Relaxed structures: PbO2

A uniaxial stress strained PbO2 along [001]. Positive strain is tensile. The atoms and the rest of the lattice relaxed, so that the only stress is the imposed one.

PbO2 (Pa-3), relaxed in PBEsol (Quantum ESPRESSO):
{"group": "Pa-3", "cell": {"a": 5.37}, "sites": [["O", "8c", 0.1637, 0.6637, 0.8363], ["Pb", "4a", 0, 0, 0]]}

PbO2 (Pa-3), relaxed in TM (VASP):
{"group": "Pa-3", "cell": {"a": 5.4}, "sites": [["O", "8c", 0.1632, 0.6632, 0.8368], ["Pb", "4a", 0, 0, 0]]}

PbO2 (Pa-3), relaxed in LDA (SIESTA):
{"group": "Pa-3", "cell": {"a": 5.384}, "sites": [["O", "8c", 0.1666, 0.6666, 0.8334], ["Pb", "4a", 0, 0, 0]]}

PbO2 (Pa-3), +1.5% uniaxial strain along [001], relaxed in r2SCAN (VASP):
{"group": "Pbca", "cell": {"a": 5.349, "b": 5.351, "c": 5.458}, "sites": [["O", "8c", 0.1624, 0.6636, 0.8367], ["Pb", "4a", 0, 0, 0]]}

PbO2 (Pa-3), +1.5% uniaxial strain along [001], relaxed in PBEsol (Quantum ESPRESSO):
{"group": "Pbca", "cell": {"a": 5.341, "b": 5.343, "c": 5.45}, "sites": [["O", "8c", 0.1632, 0.6642, 0.8358], ["Pb", "4a", 0, 0, 0]]}

PbO2 (Pa-3), +1.5% uniaxial strain along [001], relaxed in TM (VASP):
{"group": "Pbca", "cell": {"a": 5.371, "b": 5.372, "c": 5.481}, "sites": [["O", "8c", 0.1625, 0.6636, 0.8362], ["Pb", "4a", 0, 0, 0]]}

PbO2 (Pa-3), +1.5% uniaxial strain along [001], relaxed in LDA (SIESTA):
{"group": "Pbca", "cell": {"a": 5.355, "b": 5.356, "c": 5.464}, "sites": [["O", "8c", 0.1657, 0.6665, 0.8329], ["Pb", "4a", 0, 0, 0]]}

PbO2 (Pa-3), +3% uniaxial strain along [001], relaxed in r2SCAN (VASP):
{"group": "Pbca", "cell": {"a": 5.322, "b": 5.326, "c": 5.539}, "sites": [["O", "8c", 0.1616, 0.664, 0.8368], ["Pb", "4a", 0, 0, 0]]}

PbO2 (Pa-3), +3% uniaxial strain along [001], relaxed in PBEsol (Quantum ESPRESSO):
{"group": "Pbca", "cell": {"a": 5.313, "b": 5.318, "c": 5.531}, "sites": [["O", "8c", 0.1622, 0.6643, 0.8359], ["Pb", "4a", 0, 0, 0]]}

PbO2 (Pa-3), +3% uniaxial strain along [001], relaxed in TM (VASP):
{"group": "Pbca", "cell": {"a": 5.342, "b": 5.346, "c": 5.562}, "sites": [["O", "8c", 0.1614, 0.6635, 0.8361], ["Pb", "4a", 0, 0, 0]]}

PbO2 (Pa-3), +3% uniaxial strain along [001], relaxed in LDA (SIESTA):
{"group": "Pbca", "cell": {"a": 5.326, "b": 5.331, "c": 5.545}, "sites": [["O", "8c", 0.1643, 0.6659, 0.8331], ["Pb", "4a", 0, 0, 0]]}

PbO2 (Pa-3), +4.5% uniaxial strain along [001], relaxed in r2SCAN (VASP):
{"group": "Pbca", "cell": {"a": 5.294, "b": 5.304, "c": 5.62}, "sites": [["O", "8c", 0.1604, 0.6641, 0.8373], ["Pb", "4a", 0, 0, 0]]}

PbO2 (Pa-3), +4.5% uniaxial strain along [001], relaxed in PBEsol (Quantum ESPRESSO):
{"group": "Pbca", "cell": {"a": 5.285, "b": 5.296, "c": 5.611}, "sites": [["O", "8c", 0.161, 0.6641, 0.8363], ["Pb", "4a", 0, 0, 0]]}

PbO2 (Pa-3), +4.5% uniaxial strain along [001], relaxed in TM (VASP):
{"group": "Pbca", "cell": {"a": 5.313, "b": 5.322, "c": 5.643}, "sites": [["O", "8c", 0.16, 0.6633, 0.8363], ["Pb", "4a", 0, 0, 0]]}

PbO2 (Pa-3), +4.5% uniaxial strain along [001], relaxed in LDA (SIESTA):
{"group": "Pbca", "cell": {"a": 5.295, "b": 5.307, "c": 5.626}, "sites": [["O", "8c", 0.1616, 0.664, 0.8344], ["Pb", "4a", 0, 0, 0]]}

PbO2 (Pa-3), +4.5% uniaxial strain along [001], other dimensions held, relaxed in r2SCAN (VASP):
{"group": "Pbca", "cell": {"a": 5.378, "b": 5.378, "c": 5.62}, "sites": [["O", "8c", 0.163, 0.6661, 0.8365], ["Pb", "4a", 0, 0, 0]]}

PbO2 (Pa-3), +4.5% uniaxial strain along [001], other dimensions held, relaxed in PBEsol (Quantum ESPRESSO):
{"group": "Pbca", "cell": {"a": 5.37, "b": 5.37, "c": 5.611}, "sites": [["O", "8c", 0.1639, 0.6664, 0.8353], ["Pb", "4a", 0, 0, 0]]}

PbO2 (Pa-3), +4.5% uniaxial strain along [001], other dimensions held, relaxed in TM (VASP):
{"group": "Pbca", "cell": {"a": 5.4, "b": 5.4, "c": 5.643}, "sites": [["O", "8c", 0.1631, 0.6657, 0.8352], ["Pb", "4a", 0, 0, 0]]}

PbO2 (Pa-3), +4.5% uniaxial strain along [001], other dimensions held, relaxed in LDA (SIESTA):
{"group": "Pbca", "cell": {"a": 5.384, "b": 5.384, "c": 5.626}, "sites": [["O", "8c", 0.1669, 0.6689, 0.8313], ["Pb", "4a", 0, 0, 0]]}
